Relaxed structures: C2/m Gd3BiO3(100) on P-3m1 Mg3Sb2(0001)

2 cells of Gd3BiO3(100) on 5 of Mg3Sb2(0001), with [010] along [1-100]; the film is strained by +0.4% and −3.4% in the plane and +0.6% along its normal. The learned potential PET-MAD placed the film on the substrate, for up to three pairs of terminations. DFT then relaxed up to 6 Å on each side of the interface, with the rest of the substrate held and the rest of the film rigid, and the same atoms of each slab alone.

The interface (16 Bi, 48 Gd, 60 Mg, 48 O and 40 Sb atoms), relaxed in r2SCAN+rVV10:
212
Lattice="0 7.8965 0 -11.3976 -3.9483 0 0 0 64" pbc="T T F"
Mg -9.12 -2.626 6.962
Mg -6.841 1.322 6.962
Mg -2.282 1.322 6.962
Mg -4.561 5.27 6.962
Mg -0.002 5.27 6.962
Sb -6.84 -1.31 7.673
Sb -9.12 2.638 7.673
Sb -4.561 2.638 7.673
Sb -0.002 2.638 7.673
Sb -2.281 6.586 7.673
Mg -11.39 -3.945 9.41
Mg -9.11 0.003 9.41
Mg -4.551 0.003 9.41
Mg -6.831 3.952 9.41
Mg -2.272 3.952 9.41
Sb -9.117 -2.633 10.998
Sb -6.838 1.315 10.998
Sb -2.279 1.315 10.998
Sb -4.558 5.263 10.998
Sb 0.001 5.263 10.998
Mg -6.839 -1.316 12.004
Mg -9.118 2.632 12.004
Mg -4.559 2.632 12.004
Mg 0 2.632 12.004
Mg -2.28 6.58 12.004
Mg -9.118 -2.632 13.921
Mg -6.839 1.316 13.921
Mg -2.28 1.316 13.921
Mg -4.559 5.264 13.921
Mg 0 5.264 13.921
Sb -6.839 -1.316 14.927
Sb -9.118 2.632 14.927
Sb -4.559 2.632 14.927
Sb 0 2.632 14.927
Sb -2.28 6.58 14.927
Mg -9.118 0 16.564
Mg -4.559 0 16.564
Mg 0 0 16.564
Mg -6.839 3.948 16.564
Mg -2.28 3.948 16.564
Sb -9.118 -2.632 18.202
Sb -6.839 1.316 18.202
Sb -2.28 1.316 18.202
Sb -4.559 5.264 18.202
Sb 0 5.264 18.202
Mg -6.839 -1.316 19.207
Mg -9.118 2.632 19.207
Mg -4.559 2.632 19.207
Mg 0 2.632 19.207
Mg -2.28 6.58 19.207
Mg -9.118 -2.632 21.125
Mg -6.839 1.316 21.125
Mg -2.28 1.316 21.125
Mg -4.559 5.264 21.125
Mg 0 5.264 21.125
Sb -6.839 -1.316 22.13
Sb -9.118 2.632 22.13
Sb -4.559 2.632 22.13
Sb 0 2.632 22.13
Sb -2.28 6.58 22.13
Mg -9.118 0 23.767
Mg -4.559 0 23.767
Mg 0 0 23.767
Mg -6.839 3.948 23.767
Mg -2.28 3.948 23.767
Sb -9.118 -2.632 25.405
Sb -6.839 1.316 25.405
Sb -2.28 1.316 25.405
Sb -4.559 5.264 25.405
Sb 0 5.264 25.405
Mg -6.839 -1.316 26.41
Mg -9.118 2.632 26.41
Mg -4.559 2.632 26.41
Mg 0 2.632 26.41
Mg -2.28 6.58 26.41
Mg -9.118 -2.632 28.328
Mg -6.839 1.316 28.328
Mg -2.28 1.316 28.328
Mg -4.559 5.264 28.328
Mg 0 5.264 28.328
Sb -9.139 2.637 29.239
Sb -6.838 -1.339 29.276
Sb -0.001 2.626 29.303
Sb -4.503 2.679 29.316
Sb -2.265 6.63 29.47
Mg -7.11 4.019 30.767
Mg -1.957 4.072 30.784
Mg -9.384 -0.382 31.218
Mg -4.757 -0.619 31.312
Mg -11.124 3.136 31.32
Mg -4.7 2.347 32.137
Sb -7.143 1.072 32.215
Sb -9.39 -2.903 32.785
Sb -11.35 0.82 33.05
Sb -5.025 4.95 32.976
Sb -2.97 0.687 33.384
Mg -0.542 1.981 33.559
Mg -2.409 5.846 33.62
Mg -7.226 -1.234 33.72
Mg -7.39 3.296 33.787
O -0.639 1.724 35.515
O -2.273 5.616 35.561
Gd -4.747 1.569 36.245
Gd -9.889 -2.36 36.288
Gd -9.627 1.587 36.319
Gd -4.472 5.539 36.291
Bi -7.213 -0.474 36.377
Gd -1.554 -0.252 36.353
Gd -1.473 3.662 36.41
Bi -7.207 3.594 36.473
O -10.728 3.459 36.788
O -10.648 -0.277 36.868
O -3.672 3.447 36.852
O -3.715 -0.294 36.965
O -5.017 1.58 38.455
O -4.966 5.514 38.464
O -9.41 -2.377 38.69
O -9.378 1.591 38.68
Gd -7.143 -2.364 38.963
Gd -7.144 1.585 39.001
Gd -10.442 -0.384 39.135
Gd -10.469 3.55 39.117
Gd -4.177 -0.382 39.214
Bi -1.531 1.589 39.183
Gd -4.173 3.533 39.196
Bi -1.548 5.524 39.198
O -6.707 -0.402 39.966
O -6.703 3.553 39.97
O -10.36 -0.394 41.403
O -10.36 3.554 41.403
Gd -1.388 -0.441 42.078
Bi -4.135 1.578 42.082
Gd -1.388 3.507 42.078
Bi -4.135 5.526 42.082
Gd -6.625 -0.391 42.179
Gd -6.625 3.557 42.179
Gd -9.926 -2.346 42.438
Gd -9.926 1.602 42.438
O -7.666 -2.367 42.548
O -7.666 1.581 42.548
O -0.646 1.553 42.884
O -0.646 5.501 42.884
O -1.933 -0.388 44.294
O -1.933 3.56 44.294
O -6.313 -0.417 44.621
O -6.313 3.531 44.621
Gd -4.052 -0.44 44.729
Gd -4.052 3.509 44.729
Gd -7.354 -2.39 44.991
Gd -7.354 1.559 44.991
Bi -9.844 -0.421 45.089
Gd -1.196 1.604 45.096
Bi -9.844 3.527 45.089
Gd -1.196 5.552 45.096
O -3.622 1.556 45.77
O -3.622 5.504 45.77
O -7.308 -2.368 47.231
O -7.308 1.58 47.231
Gd -9.734 -2.415 47.906
Gd -9.734 1.533 47.906
Bi -1.084 3.552 47.91
Bi -1.084 7.5 47.91
Gd -3.573 1.583 48.008
Gd -3.573 5.531 48.008
Gd -6.875 -0.372 48.266
Gd -6.875 3.576 48.266
O -4.615 -0.393 48.377
O -4.615 3.556 48.377
O -8.992 -0.421 48.712
O -8.992 3.527 48.712
O -10.28 -2.363 50.122
O -10.28 1.586 50.122
O -3.262 1.557 50.449
O -3.262 5.505 50.449
Gd -1.001 1.535 50.558
Gd -1.001 5.483 50.558
Gd -4.302 -0.415 50.82
Gd -4.302 3.533 50.82
Gd -9.542 -0.37 50.925
Bi -6.792 1.553 50.917
Gd -9.542 3.578 50.925
Bi -6.792 5.502 50.917
O -0.57 3.53 51.599
O -0.57 7.478 51.599
O -4.244 -0.417 53.06
O -4.244 3.531 53.06
Bi -9.446 -2.389 53.698
Gd -6.727 -0.416 53.651
Bi -9.446 1.559 53.698
Gd -6.727 3.532 53.651
Gd -0.471 3.528 53.807
Gd -0.471 7.477 53.807
Gd -3.849 1.561 54.099
Gd -3.849 5.509 54.099
O -1.567 1.555 54.298
O -1.567 5.503 54.298
O -5.978 1.556 54.434
O -5.978 5.504 54.434
O -7.24 -0.417 55.859
O -7.24 3.531 55.859
O -0.235 3.528 56.221
O -0.235 7.476 56.221
Gd -9.354 -0.416 56.424
Gd -9.354 3.532 56.424
Gd -1.313 1.556 56.509
Gd -1.313 5.505 56.509
Gd -6.582 1.557 56.552
Gd -6.582 5.505 56.552
Bi -3.808 -0.439 56.976
Bi -3.808 3.509 56.976
O -8.745 -2.391 57.229
O -8.745 1.557 57.229

The strained slab of C2/m Gd3BiO3(100) alone (16 Bi, 48 Gd and 48 O atoms), relaxed in r2SCAN+rVV10:
112
Lattice="0 7.8965 0 -11.3976 -3.9483 0 0 0 34.56" pbc="T T F"
O -0.754 1.6 6.421
O -2.135 5.548 6.409
Bi -7.154 -0.53 6.833
Bi -7.154 3.731 6.832
Gd -9.951 -2.348 7.117
Gd -4.343 5.548 7.068
Gd -1.461 -0.379 7.25
Gd -9.386 1.6 7.248
Gd -4.853 1.599 7.153
Gd -1.461 3.578 7.25
O -10.628 -0.222 7.63
O -10.627 3.423 7.63
O -3.662 -0.237 7.68
O -3.662 3.437 7.68
O -4.886 5.548 9.207
O -4.982 1.6 9.295
O -9.385 -2.347 9.419
O -9.303 1.601 9.525
Gd -7.096 -2.348 9.573
Gd -10.42 -0.372 9.935
Gd -7.089 1.6 9.853
Gd -10.419 3.574 9.935
Gd -4.133 -0.379 10.016
Bi -1.49 1.595 10.031
Gd -4.133 3.579 10.016
Bi -1.5 5.544 10.031
O -6.657 -0.426 10.729
O -6.657 3.628 10.729
O -10.329 -0.373 12.192
O -10.329 3.575 12.192
Gd -1.357 -0.421 12.867
Bi -4.104 1.599 12.871
Gd -1.357 3.528 12.867
Bi -4.104 5.547 12.871
Gd -6.594 -0.371 12.969
Gd -6.594 3.578 12.969
Gd -9.895 -2.325 13.227
Gd -9.895 1.623 13.227
O -7.635 -2.346 13.338
O -7.635 1.602 13.338
O -0.615 1.573 13.673
O -0.615 5.522 13.673
O -1.903 -0.368 15.083
O -1.903 3.581 15.083
O -6.282 -0.397 15.41
O -6.282 3.552 15.41
Gd -4.022 -0.419 15.519
Gd -4.022 3.529 15.519
Gd -7.323 -2.369 15.781
Gd -7.323 1.579 15.781
Bi -9.813 -0.4 15.878
Gd -1.165 1.625 15.886
Bi -9.813 3.548 15.878
Gd -1.165 5.573 15.886
O -3.591 1.576 16.56
O -3.591 5.525 16.56
O -7.277 -2.348 18.02
O -7.277 1.601 18.02
Gd -9.703 -2.395 18.695
Gd -9.703 1.554 18.695
Bi -1.053 3.573 18.699
Bi -1.053 7.521 18.699
Gd -3.543 1.604 18.797
Gd -3.543 5.552 18.797
Gd -6.844 -0.351 19.056
Gd -6.844 3.597 19.056
O -4.584 -0.372 19.166
O -4.584 3.576 19.166
O -8.961 -0.401 19.501
O -8.961 3.547 19.501
O -10.249 -2.342 20.911
O -10.249 1.606 20.911
O -3.231 1.578 21.239
O -3.231 5.526 21.239
Gd -0.97 1.555 21.347
Gd -0.97 5.503 21.347
Gd -4.271 -0.395 21.609
Gd -4.271 3.554 21.609
Gd -9.511 -0.349 21.714
Bi -6.761 1.574 21.706
Gd -9.511 3.599 21.714
Bi -6.761 5.522 21.706
O -0.539 3.551 22.388
O -0.539 7.499 22.388
O -4.213 -0.396 23.849
O -4.213 3.552 23.849
Gd -6.696 -0.395 24.441
Gd -6.696 3.553 24.441
Bi -9.415 -2.369 24.488
Bi -9.415 1.58 24.488
Gd -0.44 3.549 24.596
Gd -0.44 7.497 24.596
Gd -3.818 1.582 24.888
Gd -3.818 5.53 24.888
O -1.536 1.576 25.087
O -1.536 5.524 25.087
O -5.947 1.577 25.224
O -5.947 5.525 25.224
O -7.209 -0.397 26.648
O -7.209 3.552 26.648
O -0.204 3.549 27.01
O -0.204 7.497 27.01
Gd -9.323 -0.396 27.213
Gd -9.323 3.553 27.213
Gd -6.551 1.578 27.342
Gd -1.282 1.577 27.299
Gd -6.551 5.526 27.342
Gd -1.282 5.525 27.299
Bi -3.777 -0.418 27.766
Bi -3.777 3.53 27.766
O -8.714 -2.37 28.018
O -8.714 1.578 28.018
